Relaxed structures from a DFT study of C on O's site in a stack of monoclinic ZrO2(010) between TiN(001) electrodes with 5.5 more O per nm²

They can include metastable forms and reference structures, such as a clean host or a free molecule. Learned potentials proposed many of the starting structures, and made any amorphous part.

A periodic cell (CN60O123Ti60Zr56), relaxed in HSE06:
300
Lattice="10.6607 0 0 3.6445 10.1684 0 0.5174 -0.2549 30.6042" pbc="T T T"
Ti 5.815 7.673 0.035
Ti 9.87 6.658 0.066
N 6.182 9.839 0.115
N 8.905 0.403 0.207
N 4.858 1.307 0.186
N 11.136 2.333 0.164
N 7.199 3.051 0.199
N 3.037 3.908 0.218
N 5.387 5.627 0.211
N 11.951 6.401 0.173
N 3.671 8.104 0.235
N 10.222 8.927 0.247
N 9.535 4.71 0.277
N 7.844 7.24 0.252
Ti 11.277 2.175 2.148
N 0.363 0.071 2.244
Ti 8.942 0.51 2.207
N 6.862 0.938 2.21
Ti 4.812 1.345 2.183
N 2.725 1.753 2.218
N 9.228 2.616 2.229
Ti 7.207 3.024 2.246
N 5.104 3.464 2.193
N 11.631 4.309 2.186
N 7.487 5.146 2.248
N 3.345 6.036 2.202
N 9.899 6.813 2.242
N 5.739 7.736 2.216
Ti 3.665 8.228 2.182
N 12.278 8.53 2.217
N 8.129 9.397 2.191
Ti 6.066 9.913 2.168
Ti 2.994 3.814 2.257
Ti 9.592 4.659 2.291
Ti 5.375 5.587 2.309
Ti 11.973 6.404 2.27
Ti 7.835 7.251 2.318
Ti 10.209 8.988 2.3
N 8.934 0.495 4.338
N 4.79 1.341 4.326
Ti 2.715 1.77 4.346
N 11.329 2.174 4.322
N 7.175 3.039 4.338
Ti 5.08 3.506 4.329
N 3.047 3.872 4.336
Ti 11.67 4.229 4.32
Ti 7.464 5.192 4.345
Ti 3.384 5.977 4.307
N 11.949 6.421 4.34
Ti 9.861 6.879 4.349
Ti 5.754 7.688 4.316
Ti 8.152 9.355 4.312
N 6.052 9.824 4.322
Ti 0.314 0.133 4.372
Ti 6.886 0.883 4.354
Ti 9.267 2.548 4.356
N 9.567 4.72 4.356
N 5.428 5.596 4.357
N 7.808 7.278 4.376
N 3.667 8.134 4.359
Ti 12.243 8.607 4.364
N 10.195 8.963 4.362
Ti 8.91 0.544 6.437
N 2.738 1.747 6.425
Ti 7.223 3.042 6.411
N 5.131 3.47 6.435
Ti 3.02 3.883 6.427
Ti 9.607 4.67 6.419
Ti 5.392 5.632 6.408
Ti 11.986 6.371 6.42
Ti 7.806 7.295 6.439
Ti 10.152 8.973 6.433
N 0.309 0.076 6.469
N 6.855 0.932 6.491
Ti 4.79 1.299 6.478
Ti 11.31 2.217 6.461
N 9.252 2.613 6.476
N 11.645 4.298 6.497
N 7.511 5.138 6.461
N 3.352 6.021 6.475
N 9.892 6.808 6.476
N 5.723 7.727 6.496
Ti 3.669 8.097 6.476
N 12.266 8.545 6.489
N 8.106 9.401 6.45
Ti 6.07 9.813 6.529
N 4.841 1.495 8.394
N 11.335 2.165 8.45
N 3.108 3.853 8.403
N 5.439 5.591 8.426
N 11.956 6.454 8.426
N 5.857 9.876 8.43
N 7.196 3.036 8.498
N 9.573 4.682 8.455
N 7.867 7.233 8.513
N 3.64 8.1 8.544
N 10.184 8.908 8.47
N 8.887 0.565 8.566
Ti 5.117 3.509 8.597
Ti 6.893 1.03 8.706
Ti 7.455 5.152 8.732
Ti 9.966 6.629 8.695
Ti 12.217 8.497 8.701
Ti 0.257 0.213 8.761
Ti 5.64 7.703 8.807
Ti 3.316 5.967 8.937
Ti 2.916 1.552 9.046
Ti 11.763 4.184 8.975
Ti 9.286 2.713 9.064
Ti 8.353 9.046 9.128
O 3.79 0.275 10.214
O 2.123 5.069 10.325
O 5.065 3.447 10.514
O 10.643 3.549 10.468
O 7.507 5.058 10.517
O 10.177 6.235 10.524
O 6.072 8.1 10.483
O 12 8.61 10.547
O 10.687 0.532 10.601
O 6.76 0.848 10.567
O 2.417 2.367 10.597
O 4.267 6.194 10.585
O 8.943 8.55 10.784
O 8.529 2.532 10.909
Zr 8.75 0.306 11.532
Zr 3.583 4.504 11.638
Zr 9.148 4.642 11.611
Zr 6.409 2.549 11.876
Zr 11.553 2.157 11.984
Zr 10.617 7.585 12.025
Zr 7.885 9.822 12.015
Zr 5.245 7.269 12.157
O 4.877 1.35 12.773
O 9.121 6.299 12.845
O 10.028 1.138 12.943
O 2.297 3.568 13.021
O 3.706 6.098 12.961
O 12.053 8.89 13.026
O 2.147 0.964 13.1
O 7.468 1.147 13.116
O 10.364 3.646 13.102
O 5.037 3.733 13.083
O 7.694 3.731 13.069
O 6.753 8.62 13.135
O 4.163 8.599 13.181
O 9.411 8.849 13.225
O 11.679 6.346 13.302
O 6.405 6.202 13.382
Zr 13.311 7.439 14.143
Zr 3.594 2.314 14.178
Zr 8.923 2.366 14.217
Zr 8.041 7.329 14.255
Zr 6.238 4.593 14.646
Zr 11.587 4.655 14.614
Zr 5.36 9.647 14.61
Zr 10.74 9.731 14.66
O 3.447 0.572 15.228
O 8.741 0.663 15.372
O 2.543 5.737 15.359
O 7.907 5.692 15.399
O 4.753 3.292 15.585
O 2.145 3.224 15.658
O 7.498 3.215 15.679
O 10.169 3.257 15.653
O 3.905 8.334 15.696
O 6.588 8.315 15.734
O 9.281 8.304 15.699
O 11.915 8.339 15.691
O 6.023 0.682 15.885
O 0.795 0.649 15.963
O 5.267 5.714 16.05
O 10.588 5.729 16
Zr 3.567 4.625 16.768
Zr 8.927 4.596 16.822
Zr 8.061 9.709 16.775
Zr 13.375 9.717 16.803
Zr 6.211 2.334 17.237
Zr 11.556 2.318 17.223
Zr 5.336 7.408 17.246
Zr 10.673 7.402 17.242
O 4.356 1.297 17.79
O 9.94 1.215 17.934
O 3.629 6.329 17.919
O 8.984 6.313 17.938
O 2.307 3.696 18.241
O 12.15 8.718 18.249
O 4.943 3.739 18.334
O 10.326 3.71 18.292
O 7.633 3.839 18.265
O 4.133 8.795 18.347
O 6.792 8.793 18.264
O 9.431 8.751 18.326
C 7.142 1.202 18.597
O 1.827 1.244 18.691
O 6.278 6.346 18.707
O 11.625 6.294 18.681
Zr 8.772 2.224 19.32
Zr 3.562 2.305 19.352
Zr 8.019 7.395 19.386
Zr 13.344 7.381 19.395
Zr 6.269 4.576 19.804
Zr 11.571 4.572 19.812
Zr 5.414 9.69 19.819
Zr 10.748 9.732 19.803
O 3.53 0.572 20.491
O 2.649 5.639 20.518
O 7.974 5.675 20.537
O 8.842 0.572 20.58
O 2.164 3.194 20.933
O 4.825 3.193 20.884
O 10.172 3.231 20.904
O 3.984 8.275 20.88
O 9.263 8.256 20.906
O 7.482 3.236 21.003
O 12.011 8.233 20.968
O 6.619 8.301 20.952
O 0.831 0.573 21.301
O 5.313 5.654 21.305
O 10.634 5.675 21.284
O 6.164 0.547 21.381
Zr 3.597 4.579 21.965
Zr 8.928 4.575 21.972
Zr 8.07 9.668 21.981
Zr 13.413 9.658 21.973
Zr 6.201 2.305 22.416
Zr 11.518 2.33 22.388
Zr 5.359 7.374 22.415
Zr 10.68 7.396 22.377
O 4.483 1.214 23.148
O 3.636 6.288 23.148
O 9.827 1.21 23.189
O 8.969 6.29 23.154
O 2.316 3.709 23.488
O 4.124 8.741 23.539
O 6.793 8.74 23.501
O 9.455 8.754 23.545
O 12.122 8.785 23.486
O 4.995 3.676 23.575
O 7.675 3.696 23.57
O 10.328 3.696 23.553
O 1.829 1.23 23.832
O 7.172 1.26 23.904
O 6.287 6.28 23.931
O 11.644 6.31 23.887
Zr 3.522 2.294 24.553
Zr 8.909 2.303 24.599
Zr 8.005 7.325 24.558
Zr 13.328 7.351 24.552
Zr 10.72 9.693 24.931
Zr 11.592 4.609 25.039
Zr 5.347 9.717 24.988
Zr 6.281 4.557 25.073
O 3.359 0.605 25.738
O 7.918 5.706 25.837
O 8.667 0.685 25.88
O 2.613 5.674 25.877
O 4.804 3.13 26.106
O 2.167 3.179 26.144
O 10.196 3.263 26.061
O 3.858 8.28 26.054
O 9.232 8.251 26.079
O 11.91 8.374 26.102
O 6.506 8.343 26.227
O 5.917 0.515 26.336
O 11.28 0.64 26.33
O 7.505 3.243 26.346
O 10.559 5.8 26.431
O 5.199 5.592 26.482
Zr 7.96 9.619 27.122
Zr 3.577 4.447 27.24
Zr 9.041 4.643 27.24
Zr 13.337 9.653 27.188
Zr 6.189 2.119 27.521
Zr 5.13 7.325 27.508
Zr 11.538 2.267 27.595
Zr 10.61 7.603 27.559
O 4.42 1.037 28.396
O 4.207 8.93 28.489
O 10.043 3.331 28.592
O 2.049 3.799 28.641
O 7.383 1.022 28.736
O 10.177 0.974 28.666
O 3.893 5.986 28.677
O 12.253 8.399 28.651
O 9.144 8.733 28.666
O 2.022 0.912 28.752
O 5.281 3.452 28.753
O 7.821 4.847 28.812
O 10.209 6.186 28.864
O 6.523 7.55 28.851
Ti 0.677 -0.023 29.862
Ti 3.45 1.158 30.027
Ti 9.777 2.534 30.273
Ti 7.374 0.814 30.498
Ti 12.324 4.005 30.489
Ti 12.632 8.317 30.524
Ti 8.817 8.932 30.535
Ti 5.51 3.386 30.59
Ti 7.939 4.926 30.561
Ti 3.877 5.895 30.565
